Relaxed structures from a DFT study of the reaction P=O + NH3 → P(NH2)-OH of one molecule with one P=O bond in borophosphosilicate glass with three B and two P to 14 Si (modelled as Si28B6P4O75)

They can include metastable forms, forms that only their symmetry keeps from distorting, and reference structures, such as a clean host or a free molecule. Many lattices were held, and may come from another functional. Learned potentials proposed many of the starting structures, and made any amorphous part.

A cell of the film after the reaction (6 B, 3 H, 1 N, 75 O, 4 P and 28 Si atoms), relaxed in r2SCAN+rVV10:
117
Lattice="11.5217 0.0742 -0.0318 0.0749 11.6752 -0.374 -0.0308 -0.3733 11.58" pbc="T T T"
O 1.784 0.192 0.026
O 3.904 10.295 0.108
O 1.996 3.327 0.25
O 4.066 7.6 0.233
Si 8.467 8.114 0.248
H 3.911 8.564 0.168
O 6.387 11.134 0.206
Si 7.238 0.784 0.365
Si 3.535 3.868 0.406
O 1.561 6.337 0.401
O 9.128 9.567 0.442
Si 0.343 0.694 0.516
O 3.685 5.435 0.631
O 11.152 11.247 0.839
O 8.653 0.499 1.082
O 6.488 2.026 1.092
O 9.477 5.119 1.075
P 2.92 6.878 1.054
Si 5.072 10.849 1.091
Si 9.606 10.905 1.192
B 1.196 3.132 1.34
N 2.092 8.377 1.407
O 0.46 1.987 1.475
O 4.127 3.134 1.732
O 8.303 7.417 1.709
H 1.181 8.183 1.82
Si 5.236 2.06 2.121
H 2.6 8.934 2.096
O 4.555 0.578 2.157
O 1.177 4.07 2.333
Si 8.858 5.995 2.287
O 5.399 9.766 2.253
O 3.151 6.579 2.608
O 9.468 10.712 2.789
O 7.602 5.239 2.969
O 10.071 6.257 3.318
O 5.341 5.386 3.535
O 5.785 2.452 3.594
B 5.337 9.824 3.629
B 6.619 5.811 3.734
Si 3.83 5.8 3.842
Si 1.486 3.934 3.912
Si 10.293 11.021 4.139
O 11.398 0.393 4.165
O 4.23 10.392 4.197
O 1.556 2.367 4.262
O 2.949 4.525 4.254
O 6.347 9.334 4.385
O 6.905 6.811 4.605
O 0.366 4.762 4.724
O 10.967 9.664 4.723
Si 10.575 5.779 4.774
Si 0.962 1.119 5.074
P 5.759 2.048 5.094
O 3.731 6.881 5.086
O 6.89 0.95 5.172
O 4.426 1.252 5.249
Si 7.138 8.243 5.273
O 8.709 8.565 5.258
Si 3.785 11.513 5.263
O 2.133 0.098 5.502
O 9.377 4.947 5.454
O 9.238 -0.048 5.647
O 10.935 7.129 5.6
Si 10.254 8.589 5.707
O 5.925 3.146 6.028
Si 8.174 1.02 6.214
O 8.778 2.502 6.196
O 0.207 1.706 6.372
P 4.147 6.619 6.576
Si 9.173 3.972 6.729
O 5.351 5.817 6.766
O 6.713 8.337 6.836
O 4.163 11.077 6.758
O 2.854 6.033 7.241
O 4.343 8.056 7.171
O 10.415 9.085 7.231
O 1.706 3.667 7.297
Si 0.353 2.838 7.5
O 10.628 3.913 7.466
O 7.614 0.527 7.626
O 8.114 4.671 7.697
B 5.677 8.115 7.685
Si 2.673 4.659 8.12
O 4.057 3.927 8.35
Si 10.285 10.043 8.5
Si 4.576 -0.189 8.616
O 10.988 -0.205 8.562
O 6.063 10.752 8.552
O 4.757 1.406 8.663
O 0.463 1.985 8.916
O 8.74 10.357 8.862
Si 7.462 -0.229 9.035
O 9.478 1.783 8.957
O 5.819 8.018 9.021
Si 4.913 2.902 9.236
Si 7.47 4.567 9.167
P 10.757 1.174 9.29
O 6.446 3.341 9.25
O 3.545 11.016 9.31
O 2.016 5.037 9.534
O 6.763 5.949 9.596
O 11.1 9.392 9.725
O 0.561 7.19 9.85
B 6.56 7.259 9.878
B 0.701 8.536 9.911
O 1.939 9.093 10.073
O 8.659 4.293 10.224
O 7.386 0.683 10.374
Si 0.949 5.764 10.485
O 11.182 4.885 10.611
Si 2.777 10.377 10.562
O 4.331 2.926 10.739
O 10.934 0.873 10.791
O 9.417 6.766 10.969
O 7.048 7.864 11.012
Si 9.669 5.157 11.102

A cell of the film after the gas was taken out (6 B, 75 O, 4 P and 28 Si atoms), relaxed in r2SCAN+rVV10:
113
Lattice="11.5217 0.0742 -0.0318 0.0749 11.6752 -0.374 -0.0308 -0.3733 11.58" pbc="T T T"
O 2.001 3.307 0.182
O 4.22 7.641 0.219
Si 8.511 8.076 0.2
O 6.331 11.02 0.231
Si 7.182 0.661 0.35
Si 3.584 3.609 0.347
O 1.868 6.605 0.319
O 3.776 10.38 0.292
Si 0.306 0.696 0.427
O 9.189 9.511 0.435
O 3.89 5.19 0.545
P 3.361 6.633 0.811
O 11.164 11.243 0.788
O 8.63 0.416 1.013
O 9.494 5.07 1.04
O 6.481 1.915 1.121
B 1.139 3.143 1.242
Si 5.057 10.725 1.192
Si 9.626 10.873 1.159
O 0.391 2.014 1.363
O 8.28 7.357 1.638
O 4.085 2.905 1.706
Si 5.27 1.94 2.199
O 1.087 4.102 2.21
Si 8.832 5.942 2.23
O 5.444 9.633 2.329
O 4.689 0.445 2.373
O 3.177 6.73 2.375
O 9.499 10.722 2.76
O 7.551 5.18 2.867
O 10.015 6.223 3.287
O 5.293 5.544 3.374
O 5.753 2.5 3.649
B 6.603 5.837 3.614
Si 3.778 5.942 3.678
B 5.32 9.741 3.692
Si 1.458 3.975 3.78
O 2.912 4.636 4.009
O 11.4 0.447 4.117
Si 10.335 11.034 4.103
O 1.586 2.414 4.157
O 4.192 10.314 4.213
O 6.987 6.8 4.484
O 6.302 9.309 4.525
O 0.354 4.757 4.654
Si 10.56 5.77 4.732
O 11.021 9.676 4.673
Si 0.989 1.175 4.995
O 3.597 6.956 4.966
O 6.964 0.931 5.105
P 5.798 1.993 5.127
O 8.747 8.577 5.19
O 4.494 1.159 5.283
Si 7.193 8.185 5.254
Si 3.762 11.459 5.252
O 2.14 0.137 5.412
O 9.382 4.943 5.45
O 10.956 7.126 5.529
O 9.289 -0.071 5.637
Si 10.293 8.595 5.638
O 5.975 3.025 6.131
Si 8.217 0.996 6.189
O 8.84 2.473 6.172
O 0.273 1.774 6.308
O 5.297 5.691 6.394
P 4.145 6.582 6.401
Si 9.203 3.948 6.713
O 6.846 8.127 6.842
O 4.017 11.01 6.773
O 4.455 7.971 7.047
O 2.913 6.003 7.184
O 10.446 9.07 7.171
O 1.774 3.657 7.362
O 10.669 3.935 7.441
Si 0.394 2.857 7.482
O 7.629 0.494 7.591
B 5.755 7.98 7.635
O 8.112 4.601 7.682
Si 2.773 4.663 8.126
Si 4.638 11.402 8.21
O 4.154 3.921 8.394
Si 10.285 10.038 8.426
O 6.061 10.641 8.412
O 10.925 -0.184 8.462
O 4.815 1.325 8.567
Si 7.511 11.369 8.601
O 8.735 10.305 8.804
O 9.432 1.812 8.909
O 0.43 1.972 8.881
O 5.815 7.84 8.967
P 10.702 1.176 9.223
Si 4.995 2.8 9.193
Si 7.56 4.482 9.188
O 6.527 3.255 9.32
O 3.626 10.939 9.373
O 2.136 5.113 9.534
O 6.824 5.838 9.66
O 11.135 9.44 9.654
O 0.551 7.216 9.804
B 6.602 7.168 9.856
B 0.707 8.565 9.903
O 8.851 4.272 10.144
O 1.927 9.078 10.216
O 7.293 0.556 10.347
Si 1.085 5.862 10.487
Si 2.795 10.376 10.631
O 10.855 0.832 10.717
O 4.357 2.677 10.68
O 11.365 4.949 10.763
O 9.495 6.741 10.949
O 7.133 7.859 10.909
Si 9.788 5.147 11.097
O 1.722 -0.117 11.491

A cell of the film with the gas or its products, at a minimum along the reaction's path (6 B, 3 H, 1 N, 75 O, 4 P and 28 Si atoms), relaxed in r2SCAN+rVV10:
117
Lattice="11.4951 -0.2187 0.25 -0.2227 11.9696 -0.2084 0.2532 -0.2089 11.893" pbc="T T T"
B 1.749 1.548 0.088
O 1.937 2.88 0.331
O 4.598 7.239 0.367
O -0.05 10.212 0.504
O 3.86 4.683 0.675
O 1.061 0.726 0.937
Si 5.021 5.781 0.919
O 5.175 9.73 0.992
O 4.719 1.623 1.167
Si 2.657 3.845 1.396
Si 0.653 11.3 1.492
O 8.052 4.241 1.582
O 1.668 4.899 2.072
O 2.081 10.807 2.074
B 4.349 2.061 2.422
O 7.413 1.998 2.486
O 5.416 5.895 2.484
Si 5.646 10.189 2.466
O 6.411 11.608 2.45
O 3.344 2.942 2.575
O 9.574 3.038 2.94
P 8.076 3.379 2.877
O 11.169 11.16 3.023
O 0.309 2.624 3.057
O 6.659 9.102 3.139
O 8.657 10.343 3.339
Si 6.518 1.03 3.438
O 4.349 10.454 3.376
O 5.008 1.598 3.519
Si 2.765 10.649 3.536
Si 1.32 5.382 3.559
O 1.837 6.903 3.664
B 7.911 9.238 3.689
Si 9.829 11.292 3.89
O 9.648 0.914 4.039
O 7.391 3.966 4.023
Si 5.167 6.272 4.04
P 10.549 2.258 4.072
O 11.238 5.224 4.082
O 4.283 7.644 4.144
O 2.216 9.358 4.325
O 2.67 0.034 4.606
Si 2.737 7.854 4.582
O 8.415 8.318 4.56
O 4.327 5.087 4.729
O 2.015 4.495 4.753
H 0.677 0.953 4.876
O 6.514 6.535 4.86
O 7.041 0.921 4.991
N 0.095 1.709 5.242
O 10.013 3.244 5.249
O 9.04 5.817 5.244
B 3.276 4.465 5.312
Si 10.309 4.862 5.339
Si 7.953 6.981 5.384
O 10.109 10.86 5.424
H 0.749 2.46 5.452
B 2.806 0.22 5.958
O 2.573 7.456 6.135
P 6.348 0.881 6.399
H 11.133 1.219 6.367
O 5.95 11.304 6.414
O 2.381 1.379 6.548
O 5.107 1.62 6.52
O 3.454 3.833 6.507
O 2.905 11.111 6.53
O 11.071 5.118 6.744
O 7.918 7.359 6.961
Si 9.642 10.817 6.962
O 8.156 10.199 7.175
Si 2.579 2.773 7.349
O 7.46 1.317 7.407
O 1.065 3.376 7.537
Si 6.583 10.345 7.57
O 9.883 0.412 7.678
Si 2.253 7.326 7.703
O 5.67 9.027 7.666
Si 0.447 4.859 7.774
O 10.721 9.952 7.765
B 2.742 11.297 7.884
O 1.685 5.859 8.035
O 1.084 8.375 8.082
Si 8.769 1.364 8.39
Si 7.778 6.846 8.478
O 3.621 7.589 8.525
Si 0.45 9.783 8.481
O 1.599 10.901 8.496
O 9.199 2.887 8.561
O 8.43 5.384 8.62
O 3.915 -0.024 8.806
O 3.165 2.505 8.826
O 6.196 6.804 8.882
Si 5.127 8.032 8.851
O 6.477 11.035 9.01
O 10.927 4.657 9.293
Si 9.356 4.293 9.366
O 8.546 7.907 9.461
Si 3.636 1.268 9.746
O 8.513 0.748 9.86
O 11.322 9.558 10.233
Si 7.421 11.48 10.236
O 5.165 8.768 10.308
O 5.015 1.654 10.458
O 8.359 10.253 10.697
O 2.512 0.816 10.828
O 8.87 4.212 10.902
Si 8.505 8.65 10.903
O 0.786 7.79 11.285
P 11.392 8.716 11.558
O 6.715 0.014 11.654
O 7.012 2.583 11.745
Si 5.918 1.422 11.763
O 7.267 8.076 11.759
Si 5.657 8.345 11.8
O 9.862 8.381 11.773
O 6.574 5.157 11.925
Si 7.692 4.005 11.975

A cell of the film with the gas or its products, at a minimum along the reaction's path (6 B, 3 H, 1 N, 75 O, 4 P and 28 Si atoms), relaxed in r2SCAN+rVV10:
117
Lattice="11.4951 -0.2187 0.25 -0.2227 11.9696 -0.2084 0.2532 -0.2089 11.893" pbc="T T T"
O 6.58 2.694 0.102
O 4.748 7.056 0.128
B 1.662 1.65 0.176
O 1.905 2.966 0.47
O 6.57 5.24 0.53
O -0.147 10.29 0.726
O 3.974 4.631 0.789
O 5.07 9.6 0.84
O 0.986 0.834 1.045
Si 5.111 5.764 1.022
O 4.453 1.481 1.145
O 8.686 3.694 1.179
Si 2.72 3.877 1.514
Si 0.604 11.414 1.635
O 1.756 4.946 2.205
O 2.039 10.934 2.178
O 6.241 11.596 2.173
Si 5.586 10.118 2.276
O 7.936 1.664 2.43
B 4.389 2.099 2.381
P 8.531 3.11 2.602
O 5.213 6.205 2.56
O 3.374 2.938 2.679
O 10.046 2.761 2.939
O 6.693 9.118 2.929
O 11.107 11.321 3.148
Si 6.682 0.97 3.203
O 5.395 1.923 3.271
O 4.341 10.253 3.258
O 8.567 10.511 3.288
B 7.904 9.318 3.543
O 7.793 3.924 3.554
Si 1.357 5.527 3.647
Si 2.844 10.75 3.583
O 1.703 7.103 3.675
Si 9.79 11.26 4.045
O 11.27 5.115 4.112
O 0.477 2.268 4.189
Si 5.102 6.419 4.151
P 10.531 2.22 4.368
O 8.437 8.371 4.371
O 2.177 9.542 4.437
O 4.142 7.688 4.473
O 3.125 0.18 4.567
O 9.697 0.905 4.572
Si 2.567 8.002 4.705
O 7.052 0.759 4.789
O 4.482 5.089 4.809
O 6.527 6.656 4.823
O 2.119 4.786 4.873
O 9.027 5.861 5.121
Si 7.996 7.084 5.271
O 9.9 3.264 5.353
B 3.368 4.604 5.406
Si 10.271 4.898 5.35
O 9.933 10.506 5.438
B 3.424 0.487 5.93
H 0.281 0.837 5.924
O 4.89 1.101 6.031
P 6.282 0.587 6.119
H 0.826 11.44 6.149
O 2.173 7.579 6.207
O 6.106 11.043 6.166
O 2.582 1.506 6.473
O 3.136 11.246 6.525
N 0.296 0.103 6.643
O 3.501 3.969 6.604
O 10.977 5.211 6.76
O 8.007 7.467 6.842
Si 9.844 10.903 7.026
O 7.079 1.326 7.212
Si 2.521 2.873 7.281
O 0.972 3.382 7.331
O 8.289 10.18 7.315
H 0.643 0.585 7.471
O 5.732 8.917 7.535
Si 6.704 10.207 7.468
O 9.556 0.475 7.595
Si 0.347 4.815 7.74
Si 2.132 7.296 7.788
B 2.843 11.39 7.835
O 1.56 5.819 8.103
O 10.679 9.928 8.057
Si 8.423 1.408 8.206
O 8.829 2.949 8.256
Si 7.84 6.944 8.356
O 3.645 7.448 8.362
O 1.065 8.322 8.426
O 1.718 10.834 8.373
O 8.536 5.512 8.471
Si 0.52 9.811 8.639
Si 5.138 7.939 8.701
O 2.936 2.671 8.841
O 6.262 6.759 8.758
O 6.293 11.018 8.8
O 3.839 0.203 8.852
Si 9.19 4.234 9.172
O 10.799 4.401 9.227
O 8.549 8.017 9.36
O 8.106 0.92 9.72
Si 3.438 1.463 9.774
Si 7.151 11.538 10.054
O 5.127 8.681 10.156
O 0.114 10.014 10.204
O 4.79 1.934 10.514
O 8.187 10.397 10.546
O 8.544 4.063 10.633
Si 8.468 8.81 10.77
O 2.319 0.966 10.852
O 6.367 -0.015 11.446
O 0.643 7.859 11.505
O 7.28 8.135 11.624
Si 5.66 8.26 11.631
Si 5.671 1.412 11.747
O 9.81 8.66 11.674
P 11.374 8.871 11.694
Si 7.744 3.799 11.982

A cell of the film with the gas or its products, at a minimum along the reaction's path (6 B, 3 H, 1 N, 75 O, 4 P and 28 Si atoms), relaxed in r2SCAN+rVV10:
117
Lattice="11.4951 -0.2187 0.25 -0.2227 11.9696 -0.2084 0.2532 -0.2089 11.893" pbc="T T T"
B 1.785 1.541 0.086
Si 7.479 4.205 0.115
O 6.384 5.38 0.151
O 1.951 2.886 0.301
O 4.62 7.235 0.41
O -0.066 10.249 0.512
O 3.895 4.681 0.698
O 1.115 0.742 0.976
Si 5.05 5.786 0.978
O 5.154 9.744 1.007
O 4.689 1.633 1.15
Si 2.665 3.856 1.366
Si 0.659 11.305 1.512
O 8.228 4.164 1.552
O 1.644 4.882 2.046
O 2.077 10.795 2.101
B 4.336 2.067 2.406
O 7.477 1.994 2.513
Si 5.638 10.203 2.478
O 6.391 11.628 2.462
O 3.277 2.903 2.561
O 5.381 5.878 2.553
P 8.178 3.362 2.886
O 0.266 2.563 3.006
O 9.663 2.991 3.034
O 11.174 11.199 3.039
O 6.658 9.117 3.141
O 8.673 10.339 3.329
Si 6.534 1.056 3.444
O 4.346 10.449 3.4
O 5.032 1.661 3.496
H 1.102 2.379 3.468
Si 1.319 5.414 3.529
O 1.814 6.938 3.621
Si 2.763 10.643 3.565
B 7.915 9.247 3.687
Si 9.836 11.28 3.924
O 7.463 4.019 3.975
O 9.606 0.889 4.075
O 11.24 5.171 4.081
Si 5.163 6.254 4.112
O 4.263 7.615 4.209
P 10.539 2.194 4.285
O 2.211 9.356 4.354
O 2.665 0.025 4.639
Si 2.709 7.845 4.599
O 8.41 8.328 4.563
O 2.05 4.512 4.672
O 4.369 5.058 4.837
O 6.525 6.537 4.896
O 7.023 0.947 5.004
H 0.667 1.035 4.978
N 0.077 1.823 5.218
O 9.943 3.271 5.328
B 3.265 4.428 5.313
O 9.075 5.86 5.279
Si 10.321 4.874 5.368
Si 7.963 7.002 5.406
O 10.102 10.802 5.441
B 2.763 0.166 6.004
O 2.491 7.411 6.133
P 6.32 0.871 6.406
H 11.24 1.555 6.421
O 5.981 11.288 6.411
O 5.048 1.56 6.508
O 3.354 3.736 6.477
O 2.28 1.274 6.635
O 2.9 11.048 6.552
O 11.128 5.144 6.74
O 7.911 7.392 6.978
Si 9.65 10.83 6.982
O 8.174 10.185 7.217
O 7.405 1.346 7.426
Si 2.475 2.709 7.352
O 1 3.349 7.627
Si 6.597 10.342 7.587
O 9.841 0.426 7.669
Si 2.222 7.302 7.714
O 5.664 9.038 7.687
Si 0.441 4.855 7.801
O 10.752 10.004 7.8
B 2.767 11.243 7.91
O 1.701 5.825 8.078
O 1.033 8.327 8.097
Si 8.74 1.382 8.38
O 9.18 2.905 8.539
Si 7.761 6.867 8.49
O 3.603 7.608 8.503
Si 0.456 9.758 8.507
O 8.393 5.396 8.605
O 1.661 10.812 8.565
O 3.938 -0.047 8.806
O 3.133 2.472 8.814
O 6.179 6.819 8.899
Si 5.105 8.043 8.862
O 6.477 11.04 9.023
Si 9.324 4.308 9.345
O 10.884 4.708 9.286
O 8.538 7.914 9.483
Si 3.645 1.254 9.73
O 8.493 0.783 9.864
Si 7.422 11.5 10.241
O 5.121 8.759 10.33
O 11.312 9.529 10.253
O 5.023 1.667 10.438
O 8.369 10.278 10.702
O 2.547 0.788 10.841
O 8.846 4.213 10.878
Si 8.499 8.673 10.916
O 0.769 7.793 11.365
P 11.376 8.72 11.594
O 6.713 0.03 11.661
Si 5.91 1.434 11.756
O 6.988 2.605 11.787
O 7.252 8.111 11.766
Si 5.641 8.356 11.818
O 9.844 8.396 11.805

A cell of the film after the reaction (6 B, 3 H, 1 N, 75 O, 4 P and 28 Si atoms), relaxed in r2SCAN+rVV10:
117
Lattice="11.4951 -0.2187 0.25 -0.2227 11.9696 -0.2084 0.2532 -0.2089 11.893" pbc="T T T"
B 1.753 1.56 0.138
Si 7.476 4.111 0.101
O 6.435 5.328 0.191
O 4.643 7.174 0.34
O 1.949 2.899 0.363
O -0.065 10.254 0.526
O 3.945 4.633 0.75
O 1.108 0.759 1.045
Si 5.088 5.761 0.982
O 5.166 9.675 1.012
O 4.624 1.534 1.162
Si 2.701 3.837 1.434
O 8.333 4.032 1.475
Si 0.668 11.291 1.535
O 1.726 4.894 2.13
O 2.096 10.748 2.067
B 4.346 2.014 2.424
O 6.415 11.586 2.423
O 7.551 1.921 2.509
O 5.418 5.959 2.545
Si 5.659 10.164 2.47
O 3.307 2.866 2.611
P 8.251 3.297 2.845
O 9.735 2.925 3.042
O 6.685 9.094 3.145
O 11.199 11.16 3.069
O 0.348 2.576 3.193
O 8.702 10.325 3.315
Si 6.581 1.002 3.427
O 4.368 10.438 3.383
O 5.099 1.643 3.485
Si 2.787 10.662 3.534
H 1.108 2.089 3.553
Si 1.355 5.414 3.605
O 1.829 6.946 3.711
B 7.947 9.238 3.68
O 7.522 4.004 3.892
Si 9.87 11.245 3.961
O 9.585 0.846 4.104
O 11.267 5.167 4.093
Si 5.177 6.317 4.1
O 4.28 7.675 4.222
P 10.534 2.129 4.337
O 2.23 9.405 4.377
O 2.723 0.115 4.495
Si 2.73 7.896 4.641
O 8.441 8.321 4.561
O 2.055 4.525 4.791
O 4.36 5.11 4.774
O 6.529 6.555 4.91
O 7.029 0.865 4.998
O 9.064 5.842 5.234
O 9.973 3.267 5.338
B 3.306 4.524 5.38
Si 10.315 4.873 5.356
Si 7.98 7.003 5.399
N 11.422 1.31 5.523
O 10.049 10.696 5.466
H 0.74 2.059 5.566
B 2.755 0.342 5.846
O 2.546 7.477 6.186
P 6.303 0.87 6.391
H 10.887 1.138 6.371
O 2.397 1.546 6.384
O 5.83 11.306 6.424
O 5.099 1.671 6.488
O 2.795 11.244 6.455
O 3.466 3.956 6.608
O 11.082 5.176 6.746
O 7.951 7.369 6.976
Si 9.548 10.704 6.985
O 8.033 10.152 7.145
Si 2.565 2.836 7.345
O 7.42 1.268 7.404
O 1.057 3.424 7.557
Si 6.478 10.336 7.562
O 9.81 0.287 7.728
O 5.583 9.009 7.666
Si 0.416 4.891 7.791
Si 2.238 7.356 7.76
O 10.547 9.783 7.835
B 2.581 11.385 7.799
O 1.611 5.922 8.106
O 1.16 8.489 8.145
O 1.357 11.092 8.321
Si 8.728 1.305 8.386
O 9.204 2.823 8.487
Si 7.787 6.817 8.476
Si 0.375 9.835 8.479
O 8.386 5.327 8.566
O 3.618 7.524 8.58
O 3.779 -0.084 8.806
O 3.119 2.454 8.811
O 6.206 6.798 8.883
Si 5.115 8.005 8.87
O 6.405 11.034 9.002
Si 9.308 4.226 9.301
O 10.865 4.642 9.281
O 8.577 7.831 9.488
Si 3.566 1.221 9.746
O 8.431 0.759 9.878
Si 7.365 11.455 10.223
O 5.175 8.748 10.322
O 11.359 9.634 10.27
O 4.963 1.572 10.448
O 8.325 10.227 10.631
O 8.792 4.082 10.814
O 2.45 0.816 10.859
Si 8.51 8.634 10.893
O 0.795 7.837 11.303
P 11.399 8.762 11.571
O 6.672 -0.038 11.663
Si 5.85 1.355 11.771
O 6.903 2.549 11.825
O 7.284 8.067 11.77
Si 5.672 8.311 11.807
O 9.871 8.42 11.769
